Relaxed structures from a DFT study of interstitial Ni at the Frank partial of interstitial type in Si (Fd-3m)

They can include metastable forms and reference structures, such as a clean host or a free molecule. Learned potentials proposed many of the starting structures, and made any amorphous part.

The defect in the dipole's cell (NiSi624), relaxed in r2SCAN:
625
Lattice="20.0514 -20.3168 -0.0005 20.2121 20.3168 -0.0013 0 0 15.3992" pbc="T T T"
Si 25.355 -12.394 0.019
Si 18.648 -9.758 0.018
Si 14.115 -9.166 0.004
Si 20.896 -9.009 0.039
Si 14.133 -6.774 0.043
Si 25.559 6.79 0.042
Si 18.796 9.021 0.037
Si 25.577 9.181 0.002
Si 21.044 9.772 0.017
Si 14.337 12.401 0.015
Si 25.369 -10.051 0.057
Si 27.653 -9.522 0.1
Si 27.649 -7.141 0.114
Si 20.921 -6.658 0.078
Si 29.92 -6.589 0.102
Si 23.2 -5.97 0.098
Si 16.367 -5.9 0.067
Si 29.937 -4.208 0.133
Si 23.241 -3.594 0.138
Si 16.38 -3.519 0.118
Si 11.798 -2.814 0.12
Si 18.658 -2.738 0.128
Si 21.034 2.751 0.129
Si 27.901 2.821 0.123
Si 23.312 3.533 0.119
Si 16.449 3.605 0.14
Si 23.325 5.914 0.067
Si 16.493 5.981 0.099
Si 9.776 6.562 0.13
Si 18.771 6.67 0.078
Si 12.041 7.14 0.116
Si 12.039 9.52 0.095
Si 14.321 10.057 0.055
Si 25.526 -2.883 0.168
Si 18.709 -0.366 0.192
Si 20.984 0.379 0.193
Si 14.164 2.894 0.167
Si 9.757 4.165 0.176
Si 25.528 -0.463 0.288
Si 14.174 0.472 0.28
Si 11.914 -0.296 0.425
Si 27.798 0.289 0.432
Si 8.302 -1.34 1.472
Si 31.373 1.338 1.473
Si 6.014 -1.136 1.597
Si 33.751 -1.1 1.619
Si 33.666 1.159 1.585
Si 19.748 -19.147 1.749
Si 35.853 -1.945 1.734
Si 5.955 1.125 1.655
Si 3.845 1.956 1.738
Si 37.814 1.98 1.731
Si 22.089 18.35 1.731
Si 19.943 19.159 1.748
Si 17.56 -15.995 1.836
Si 6.385 -4.768 1.84
Si 8.503 -3.636 1.839
Si 31.184 3.639 1.844
Si 33.303 4.776 1.841
Si 22.129 16.008 1.834
Si 24.117 -16.061 1.868
Si 19.755 -15.203 1.854
Si 26.441 -13.251 1.943
Si 13.078 -13.213 1.869
Si 19.753 -12.872 1.897
Si 15.261 -12.234 1.888
Si 21.987 -12.144 1.919
Si 15.271 -9.876 1.926
Si 10.807 -9.576 1.892
Si 17.499 -9.019 1.946
Si 10.854 -7.197 1.888
Si 33.318 -4.724 1.896
Si 35.616 -4.243 1.864
Si 6.362 4.74 1.897
Si 28.838 7.211 1.889
Si 22.192 9.032 1.945
Si 28.885 9.59 1.891
Si 24.42 9.889 1.924
Si 17.704 12.156 1.916
Si 24.429 12.246 1.886
Si 19.938 12.885 1.895
Si 26.613 13.223 1.865
Si 13.256 13.265 1.938
Si 19.934 15.216 1.852
Si 28.738 -10.44 2.028
Si 22.009 -9.808 1.96
Si 24.284 -9.182 1.984
Si 31.01 -7.506 2.016
Si 24.308 -6.818 2.019
Si 17.517 -6.657 1.988
Si 26.587 -6.194 2.044
Si 12.976 -6.033 1.971
Si 19.78 -5.881 2.007
Si 12.966 -3.596 2.035
Si 19.811 -3.517 2.049
Si 15.226 -2.737 2.05
Si 19.881 3.53 2.049
Si 26.726 3.613 2.034
Si 19.913 5.894 2.007
Si 26.716 6.048 1.969
Si 13.107 6.207 2.045
Si 22.175 6.67 1.988
Si 15.386 6.828 2.02
Si 8.693 7.497 2.04
Si 15.408 9.192 1.983
Si 17.683 9.82 1.959
Si 10.956 10.435 2.024
Si 26.611 -3.784 2.09
Si 28.9 -3.244 2.079
Si 22.099 -2.785 2.067
Si 22.125 -0.409 2.125
Si 17.569 0.422 2.124
Si 17.593 2.799 2.067
Si 24.467 2.752 2.051
Si 10.791 3.157 2.135
Si 13.07 3.8 2.082
Si 15.303 -0.341 2.177
Si 24.391 0.356 2.18
Si 10.877 0.718 2.425
Si 28.796 -0.687 2.464
Ni 30.435 -2.127 3.344
Si 8.827 -0.069 3.334
Si 30.861 0.149 3.384
Si 5.037 -1.927 3.544
Si 34.647 1.933 3.541
Si 32.616 -1.557 3.568
Si 2.883 -1.158 3.646
Si 36.805 1.172 3.644
Si 7.155 1.596 3.575
Si 20.761 -18.343 3.678
Si 36.843 -1.14 3.662
Si 2.846 1.155 3.662
Si 18.929 18.355 3.677
Si 20.831 -16 3.774
Si 23.047 -15.262 3.796
Si 16.463 -15.231 3.767
Si 16.429 -12.908 3.809
Si 23.077 -12.948 3.841
Si 18.642 -12.1 3.826
Si 11.954 -10.235 3.818
Si 9.706 -6.542 3.803
Si 5.181 -4.216 3.755
Si 9.726 -4.152 3.787
Si 32.22 -3.86 3.804
Si 7.445 3.881 3.818
Si 29.963 4.165 3.793
Si 34.507 4.224 3.756
Si 29.987 6.556 3.805
Si 32.121 7.718 3.797
Si 27.739 10.248 3.817
Si 21.049 12.112 3.824
Si 27.783 12.613 3.795
Si 23.262 12.92 3.807
Si 16.613 12.961 3.838
Si 23.225 15.242 3.764
Si 16.637 15.276 3.793
Si 18.855 16.013 3.772
Si 25.357 -12.392 3.869
Si 25.371 -10.048 3.907
Si 18.648 -9.758 3.868
Si 14.114 -9.166 3.854
Si 20.897 -9.008 3.888
Si 14.133 -6.774 3.892
Si 20.923 -6.657 3.928
Si 23.202 -5.967 3.947
Si 16.367 -5.9 3.917
Si 23.325 5.914 3.917
Si 16.493 5.981 3.948
Si 18.772 6.67 3.928
Si 25.559 6.789 3.892
Si 18.796 9.021 3.887
Si 25.578 9.181 3.852
Si 12.039 9.522 3.949
Si 21.044 9.772 3.867
Si 14.321 10.059 3.905
Si 14.334 12.404 3.866
Si 27.656 -9.52 3.951
Si 27.654 -7.136 3.964
Si 29.933 -6.605 3.968
Si 29.872 -4.237 4.044
Si 23.244 -3.589 3.989
Si 16.38 -3.519 3.967
Si 25.527 -2.868 4.023
Si 11.798 -2.814 3.97
Si 18.658 -2.738 3.978
Si 18.709 -0.366 4.042
Si 20.984 0.379 4.042
Si 21.034 2.751 3.978
Si 27.881 2.849 3.981
Si 14.164 2.894 4.016
Si 23.311 3.533 3.969
Si 16.45 3.605 3.989
Si 9.757 4.165 4.026
Si 9.776 6.562 3.98
Si 12.041 7.141 3.967
Si 25.517 -0.445 4.138
Si 14.174 0.472 4.129
Si 11.914 -0.296 4.275
Si 27.771 0.349 4.286
Si 8.302 -1.339 5.322
Si 6.014 -1.136 5.447
Si 31.417 1.367 5.365
Si 33.747 -1.117 5.535
Si 5.955 1.125 5.505
Si 33.698 1.146 5.461
Si 19.747 -19.146 5.598
Si 35.857 -1.946 5.593
Si 3.845 1.956 5.588
Si 37.812 1.98 5.581
Si 22.089 18.35 5.58
Si 19.942 19.159 5.597
Si 24.118 -16.061 5.718
Si 17.56 -15.995 5.686
Si 19.755 -15.203 5.704
Si 13.081 -13.207 5.719
Si 19.753 -12.872 5.747
Si 15.263 -12.231 5.738
Si 10.807 -9.576 5.742
Si 10.854 -7.197 5.737
Si 6.385 -4.768 5.689
Si 33.308 -4.712 5.737
Si 35.612 -4.244 5.713
Si 8.503 -3.636 5.689
Si 31.188 3.662 5.698
Si 6.362 4.74 5.747
Si 33.309 4.784 5.692
Si 28.837 7.212 5.739
Si 28.885 9.59 5.741
Si 24.429 12.246 5.735
Si 19.938 12.885 5.745
Si 26.613 13.223 5.715
Si 19.933 15.216 5.7
Si 22.128 16.008 5.683
Si 26.442 -13.251 5.793
Si 21.988 -12.143 5.768
Si 15.272 -9.874 5.775
Si 22.01 -9.807 5.81
Si 24.285 -9.179 5.834
Si 17.5 -9.018 5.796
Si 17.518 -6.656 5.838
Si 12.976 -6.033 5.82
Si 26.712 6.055 5.826
Si 22.175 6.67 5.838
Si 22.192 9.032 5.795
Si 15.408 9.192 5.832
Si 17.683 9.821 5.809
Si 24.421 9.889 5.774
Si 17.703 12.156 5.765
Si 13.252 13.273 5.787
Si 28.74 -10.439 5.879
Si 31.008 -7.503 5.892
Si 24.309 -6.815 5.868
Si 26.589 -6.194 5.894
Si 19.78 -5.881 5.856
Si 26.612 -3.784 5.936
Si 12.966 -3.596 5.885
Si 19.811 -3.517 5.899
Si 22.098 -2.785 5.918
Si 15.226 -2.737 5.899
Si 17.593 2.799 5.917
Si 24.461 2.754 5.905
Si 19.881 3.53 5.899
Si 26.716 3.623 5.894
Si 13.07 3.8 5.932
Si 19.913 5.894 5.856
Si 13.107 6.207 5.895
Si 15.386 6.828 5.87
Si 8.694 7.498 5.89
Si 10.957 10.437 5.879
Si 28.885 -3.134 5.979
Si 22.12 -0.408 5.978
Si 15.303 -0.342 6.026
Si 17.569 0.422 5.974
Si 24.383 0.358 6.033
Si 10.791 3.157 5.985
Si 28.81 -0.688 6.27
Si 10.878 0.718 6.274
Si 8.828 -0.069 7.184
Si 30.858 0.081 7.201
Si 5.037 -1.927 7.393
Si 32.527 -1.586 7.438
Si 7.155 1.596 7.424
Si 34.668 1.943 7.404
Si 20.76 -18.342 7.528
Si 2.882 -1.158 7.496
Si 36.852 -1.142 7.517
Si 2.846 1.155 7.512
Si 36.819 1.171 7.502
Si 18.936 18.354 7.53
Si 20.831 -16 7.624
Si 23.048 -15.262 7.646
Si 16.468 -15.227 7.618
Si 5.181 -4.216 7.605
Si 9.726 -4.152 7.637
Si 29.961 4.17 7.644
Si 34.512 4.232 7.608
Si 32.121 7.718 7.647
Si 27.783 12.613 7.645
Si 23.225 15.242 7.613
Si 16.637 15.274 7.64
Si 18.856 16.012 7.62
Si 16.431 -12.906 7.659
Si 23.078 -12.948 7.69
Si 25.357 -12.39 7.719
Si 18.643 -12.098 7.676
Si 11.953 -10.234 7.668
Si 18.648 -9.758 7.718
Si 14.114 -9.166 7.703
Si 20.897 -9.008 7.738
Si 14.132 -6.774 7.742
Si 9.706 -6.542 7.652
Si 32.24 -3.87 7.67
Si 7.445 3.881 7.668
Si 29.984 6.559 7.656
Si 25.557 6.792 7.746
Si 18.796 9.021 7.736
Si 25.576 9.183 7.704
Si 21.044 9.772 7.717
Si 27.738 10.249 7.667
Si 21.049 12.112 7.673
Si 14.335 12.407 7.713
Si 23.262 12.92 7.656
Si 16.614 12.961 7.688
Si 25.372 -10.047 7.756
Si 27.657 -9.517 7.8
Si 27.652 -7.134 7.815
Si 20.922 -6.657 7.777
Si 29.915 -6.55 7.819
Si 23.201 -5.968 7.798
Si 16.367 -5.9 7.766
Si 23.238 -3.592 7.841
Si 16.38 -3.519 7.817
Si 11.798 -2.814 7.819
Si 18.658 -2.738 7.828
Si 21.032 2.751 7.83
Si 27.89 2.831 7.823
Si 23.308 3.534 7.822
Si 16.45 3.604 7.839
Si 23.324 5.915 7.768
Si 16.493 5.981 7.798
Si 9.776 6.562 7.83
Si 18.772 6.67 7.778
Si 12.041 7.14 7.817
Si 12.039 9.521 7.8
Si 14.32 10.061 7.753
Si 29.928 -4.148 7.865
Si 25.521 -2.88 7.871
Si 18.707 -0.366 7.893
Si 20.981 0.379 7.895
Si 14.164 2.893 7.866
Si 9.757 4.165 7.875
Si 25.515 -0.458 7.983
Si 14.174 0.472 7.979
Si 11.914 -0.296 8.124
Si 27.774 0.312 8.129
Si 8.302 -1.339 9.171
Si 31.39 1.353 9.181
Si 6.015 -1.136 9.296
Si 33.678 1.149 9.298
Si 35.846 -1.945 9.438
Si 33.737 -1.112 9.359
Si 5.955 1.125 9.354
Si 3.845 1.956 9.437
Si 37.82 1.981 9.436
Si 22.092 18.349 9.431
Si 19.754 -19.147 9.451
Si 17.562 -15.995 9.537
Si 6.385 -4.768 9.539
Si 8.503 -3.636 9.539
Si 31.188 3.65 9.543
Si 33.306 4.782 9.542
Si 19.934 15.215 9.549
Si 22.129 16.008 9.532
Si 19.946 19.159 9.45
Si 24.118 -16.061 9.568
Si 19.756 -15.203 9.554
Si 26.442 -13.25 9.643
Si 13.079 -13.209 9.568
Si 19.754 -12.871 9.597
Si 15.262 -12.232 9.588
Si 21.988 -12.143 9.618
Si 15.271 -9.875 9.625
Si 10.807 -9.575 9.591
Si 17.5 -9.019 9.646
Si 10.854 -7.197 9.587
Si 33.329 -4.731 9.594
Si 35.624 -4.245 9.565
Si 6.362 4.741 9.596
Si 28.836 7.213 9.59
Si 22.192 9.033 9.646
Si 28.884 9.592 9.591
Si 24.42 9.891 9.625
Si 17.705 12.155 9.615
Si 24.429 12.248 9.586
Si 19.939 12.884 9.594
Si 26.613 13.223 9.565
Si 13.251 13.261 9.639
Si 28.739 -10.438 9.727
Si 22.01 -9.808 9.66
Si 24.285 -9.18 9.684
Si 30.999 -7.49 9.728
Si 24.306 -6.816 9.719
Si 17.517 -6.657 9.687
Si 26.586 -6.197 9.744
Si 12.976 -6.033 9.67
Si 19.779 -5.881 9.706
Si 12.965 -3.596 9.735
Si 19.809 -3.518 9.75
Si 15.226 -2.737 9.749
Si 26.725 3.611 9.74
Si 19.913 5.894 9.707
Si 26.715 6.048 9.673
Si 13.108 6.204 9.744
Si 22.174 6.671 9.689
Si 15.386 6.828 9.718
Si 8.693 7.499 9.739
Si 15.408 9.192 9.68
Si 17.684 9.82 9.658
Si 10.954 10.446 9.724
Si 26.621 -3.789 9.782
Si 28.899 -3.144 9.828
Si 22.096 -2.786 9.769
Si 22.122 -0.409 9.826
Si 17.568 0.422 9.825
Si 17.593 2.799 9.768
Si 24.465 2.751 9.753
Si 10.791 3.156 9.835
Si 19.88 3.53 9.751
Si 13.07 3.798 9.781
Si 15.303 -0.342 9.877
Si 24.387 0.354 9.881
Si 28.814 -0.705 10.127
Si 10.878 0.718 10.124
Si 8.827 -0.07 11.034
Si 30.863 0.082 11.042
Si 5.04 -1.927 11.244
Si 34.654 1.939 11.245
Si 32.536 -1.584 11.276
Si 2.886 -1.158 11.346
Si 36.809 1.17 11.347
Si 7.155 1.596 11.274
Si 20.764 -18.342 11.38
Si 36.845 -1.143 11.363
Si 2.849 1.155 11.363
Si 18.931 18.354 11.377
Si 20.832 -16 11.474
Si 23.048 -15.262 11.496
Si 16.466 -15.229 11.467
Si 16.43 -12.907 11.509
Si 23.078 -12.948 11.54
Si 18.642 -12.099 11.526
Si 11.953 -10.233 11.517
Si 9.706 -6.542 11.502
Si 5.181 -4.217 11.455
Si 9.726 -4.152 11.487
Si 32.246 -3.871 11.515
Si 7.444 3.881 11.518
Si 29.965 4.165 11.491
Si 34.51 4.229 11.456
Si 29.986 6.556 11.504
Si 32.12 7.719 11.496
Si 27.738 10.249 11.517
Si 21.05 12.112 11.524
Si 27.783 12.613 11.495
Si 23.262 12.921 11.507
Si 16.615 12.959 11.537
Si 23.225 15.242 11.464
Si 16.644 15.273 11.492
Si 18.86 16.012 11.471
Si 25.357 -12.391 11.568
Si 25.372 -10.048 11.606
Si 18.648 -9.759 11.567
Si 27.656 -9.519 11.649
Si 14.114 -9.166 11.553
Si 20.896 -9.009 11.588
Si 14.132 -6.774 11.592
Si 20.92 -6.658 11.627
Si 23.199 -5.97 11.648
Si 16.367 -5.9 11.616
Si 23.325 5.913 11.618
Si 16.493 5.981 11.648
Si 18.771 6.67 11.628
Si 25.559 6.789 11.594
Si 18.796 9.021 11.587
Si 25.577 9.181 11.553
Si 12.038 9.52 11.642
Si 21.044 9.772 11.567
Si 14.321 10.056 11.603
Si 14.336 12.399 11.564
Si 27.652 -7.136 11.664
Si 29.917 -6.558 11.668
Si 29.935 -4.161 11.711
Si 23.241 -3.593 11.689
Si 16.379 -3.519 11.668
Si 25.527 -2.885 11.718
Si 11.798 -2.814 11.669
Si 18.657 -2.738 11.678
Si 18.709 -0.366 11.743
Si 20.985 0.379 11.745
Si 21.034 2.751 11.679
Si 27.893 2.826 11.674
Si 14.164 2.893 11.716
Si 23.312 3.533 11.671
Si 16.449 3.605 11.689
Si 9.757 4.165 11.725
Si 9.776 6.562 11.679
Si 12.041 7.139 11.663
Si 25.517 -0.462 11.833
Si 14.174 0.472 11.829
Si 11.914 -0.296 11.975
Si 27.777 0.304 11.98
Si 8.303 -1.34 13.022
Si 31.389 1.354 13.029
Si 6.015 -1.136 13.147
Si 33.677 1.147 13.148
Si 33.734 -1.116 13.206
Si 5.956 1.125 13.205
Si 19.749 -19.147 13.298
Si 35.845 -1.946 13.287
Si 3.847 1.956 13.288
Si 37.814 1.98 13.282
Si 22.092 18.349 13.279
Si 19.946 19.159 13.296
Si 24.118 -16.061 13.418
Si 17.561 -15.995 13.386
Si 19.755 -15.203 13.403
Si 13.079 -13.207 13.417
Si 19.753 -12.872 13.447
Si 15.262 -12.232 13.437
Si 10.807 -9.576 13.442
Si 10.854 -7.197 13.437
Si 6.385 -4.768 13.389
Si 33.331 -4.733 13.441
Si 35.626 -4.247 13.414
Si 8.503 -3.636 13.389
Si 31.189 3.65 13.393
Si 6.362 4.74 13.446
Si 33.306 4.784 13.389
Si 28.838 7.21 13.439
Si 28.885 9.59 13.441
Si 24.429 12.247 13.435
Si 19.939 12.884 13.444
Si 26.613 13.223 13.415
Si 19.935 15.215 13.401
Si 22.13 16.008 13.383
Si 26.441 -13.252 13.492
Si 21.987 -12.144 13.468
Si 15.271 -9.875 13.475
Si 22.009 -9.809 13.509
Si 24.284 -9.182 13.533
Si 17.5 -9.018 13.496
Si 17.517 -6.657 13.537
Si 12.976 -6.033 13.52
Si 26.716 6.047 13.522
Si 22.175 6.671 13.538
Si 22.192 9.032 13.495
Si 15.408 9.191 13.532
Si 17.683 9.82 13.508
Si 24.42 9.89 13.474
Si 17.705 12.155 13.465
Si 13.253 13.257 13.487
Si 28.738 -10.44 13.577
Si 31.005 -7.51 13.569
Si 24.305 -6.819 13.569
Si 26.585 -6.202 13.593
Si 19.779 -5.881 13.556
Si 26.62 -3.795 13.632
Si 12.965 -3.596 13.585
Si 19.81 -3.517 13.598
Si 22.098 -2.786 13.617
Si 15.226 -2.737 13.6
Si 24.468 2.75 13.602
Si 17.593 2.799 13.617
Si 19.881 3.531 13.599
Si 26.728 3.609 13.59
Si 13.069 3.799 13.631
Si 19.913 5.894 13.556
Si 13.107 6.206 13.593
Si 15.386 6.827 13.569
Si 8.693 7.497 13.589
Si 10.956 10.433 13.569
Si 28.9 -3.163 13.669
Si 22.127 -0.409 13.677
Si 15.303 -0.342 13.727
Si 17.568 0.422 13.674
Si 24.395 0.353 13.734
Si 10.791 3.156 13.685
Si 28.817 -0.725 13.972
Si 10.878 0.718 13.974
Si 8.828 -0.07 14.885
Si 30.858 0.073 14.882
Si 5.037 -1.927 15.094
Si 32.524 -1.595 15.117
Si 7.156 1.596 15.124
Si 34.656 1.947 15.088
Si 20.76 -18.343 15.228
Si 2.883 -1.158 15.196
Si 36.851 -1.143 15.208
Si 2.846 1.155 15.212
Si 36.808 1.17 15.196
Si 18.936 18.354 15.225
Si 20.831 -16.001 15.324
Si 23.047 -15.263 15.346
Si 16.467 -15.226 15.316
Si 5.181 -4.216 15.305
Si 9.726 -4.152 15.337
Si 29.965 4.166 15.341
Si 34.51 4.235 15.304
Si 32.121 7.718 15.346
Si 27.783 12.612 15.345
Si 23.225 15.242 15.314
Si 16.641 15.274 15.345
Si 18.858 16.012 15.321
Si 16.43 -12.905 15.358
Si 23.076 -12.95 15.39
Si 18.643 -12.098 15.376
Si 11.954 -10.234 15.367
Si 9.706 -6.542 15.352
Si 32.243 -3.881 15.36
Si 7.445 3.881 15.368
Si 29.988 6.556 15.354
Si 27.739 10.248 15.366
Si 21.049 12.112 15.374
Si 23.262 12.921 15.356
Si 16.615 12.96 15.387
